Relaxed crystal structures

HfTiTaB6 (P6mm), relaxed in r2SCAN:
{"group": "P6mm", "cell": {"a": 3.085, "c": 9.993}, "sites": [["Hf", "1a", 0, 0, 0], ["Ta", "1a", 0, 0, 0.3405], ["Ti", "1a", 0, 0, 0.6631], ["B", "2b", "1/3", "2/3", 0.1738], ["B", "2b", "1/3", "2/3", 0.5068], ["B", "2b", "1/3", "2/3", 0.8237]]}

HfTaWB6 (P-6m2), relaxed in r2SCAN:
{"group": "P-6m2", "cell": {"a": 5.341, "c": 3.351}, "sites": [["Hf", "1a", 0, 0, 0], ["Ta", "1c", "1/3", "2/3", 0], ["W", "1e", "2/3", "1/3", 0], ["B", "6m", 0.3359, 0.001, 0.5]]}

HfTa2B7 (P2/m), relaxed in r2SCAN:
{"group": "P2/m", "cell": {"a": 8.124, "b": 3.359, "c": 8.145, "beta": 120.17}, "sites": [["Hf", "2m", 0.4228, 0, 0.2807], ["Ta", "2m", 0.141, 0, 0.4261], ["Ta", "2m", 0.2824, 0, 0.8558], ["B", "2n", 0.1831, 0.5, 0.2331], ["B", "2n", 0.769, 0.5, 0.9567], ["B", "2n", 0.047, 0.5, 0.8121], ["B", "2n", 0.3331, 0.5, 0.6672], ["B", "2n", 0.4743, 0.5, 0.0927], ["B", "2n", 0.6215, 0.5, 0.5246], ["B", "2n", 0.9054, 0.5, 0.3802]]}

HfTa2B7 (P-1), relaxed in r2SCAN:
{"group": "P-1", "cell": {"a": 4.548, "b": 7.007, "c": 6.282, "alpha": 75.39, "beta": 95.91, "gamma": 86.77}, "sites": [["Hf", "2i", 0.5733, 0.1416, 0.2839], ["Ta", "2i", 0.1419, 0.286, 0.5725], ["Ta", "2i", 0.7139, 0.4274, 0.8573], ["B", "2i", 0.043, 0.2575, 0.1832], ["B", "2i", 0.6199, 0.4041, 0.4764], ["B", "2i", 0.19, 0.5467, 0.7643], ["B", "2i", 0.7695, 0.6959, 0.0516], ["B", "2i", 0.3247, 0.833, 0.3246], ["B", "2i", 0.9089, 0.9773, 0.6253], ["B", "2i", 0.4745, 0.1193, 0.9041]]}

TaB4 (C2/m), no spin, relaxed in r2SCAN:
{"group": "C2/m", "cell": {"a": 5.296, "b": 3.052, "c": 5.121, "beta": 96.05}, "sites": [["Ta", "2a", 0, 0, 0], ["B", "4i", 0.3787, 0, 0.3344], ["B", "4i", 0.7056, 0, 0.3269]]}

HfTa2B7 (C2/m), relaxed in r2SCAN:
{"group": "C2/m", "cell": {"a": 5.367, "b": 3.098, "c": 21.921, "beta": 91.32}, "sites": [["Hf", "4i", 0.0212, 0, 0.2298], ["Ta", "4i", 0.007, 0, 0.0745], ["Ta", "4i", 0.0357, 0, 0.3846], ["B", "4i", 0.3334, 0, -0.0002], ["B", "4i", 0.3473, 0, 0.1509], ["B", "4i", 0.6806, 0, 0.151], ["B", "4i", 0.3616, 0, 0.3096], ["B", "4i", 0.6956, 0, 0.3091], ["B", "4i", 0.3897, 0, 0.4618], ["B", "4i", 0.7157, 0, 0.46]]}

HfTa2B7 (Pmmm), no spin, relaxed in r2SCAN:
{"group": "Pmmm", "cell": {"a": 3.069, "b": 9.112, "c": 3.327}, "sites": [["Hf", "1a", 0, 0, 0], ["Ta", "2o", 0.5, 0.2971, 0], ["B", "2p", 0.5, 0.1012, 0.5], ["B", "2n", 0, 0.1996, 0.5], ["B", "2n", 0, 0.3943, 0.5], ["B", "1h", 0.5, 0.5, 0.5]]}

Hf2Ta4B13 (Cmmm), no spin, relaxed in r2SCAN:
{"group": "Cmmm", "cell": {"a": 3.087, "b": 34.121, "c": 3.37}, "sites": [["Hf", "4i", 0, 0.0541, 0], ["Ta", "4i", 0, 0.3668, 0], ["Ta", "4i", 0, 0.2108, 0], ["B", "2d", 0, 0, 0.5], ["B", "4j", 0, 0.4722, 0.5], ["B", "4j", 0, 0.4195, 0.5], ["B", "4j", 0, 0.1067, 0.5], ["B", "4j", 0, 0.159, 0.5], ["B", "4j", 0, 0.3149, 0.5], ["B", "4j", 0, 0.2631, 0.5]]}
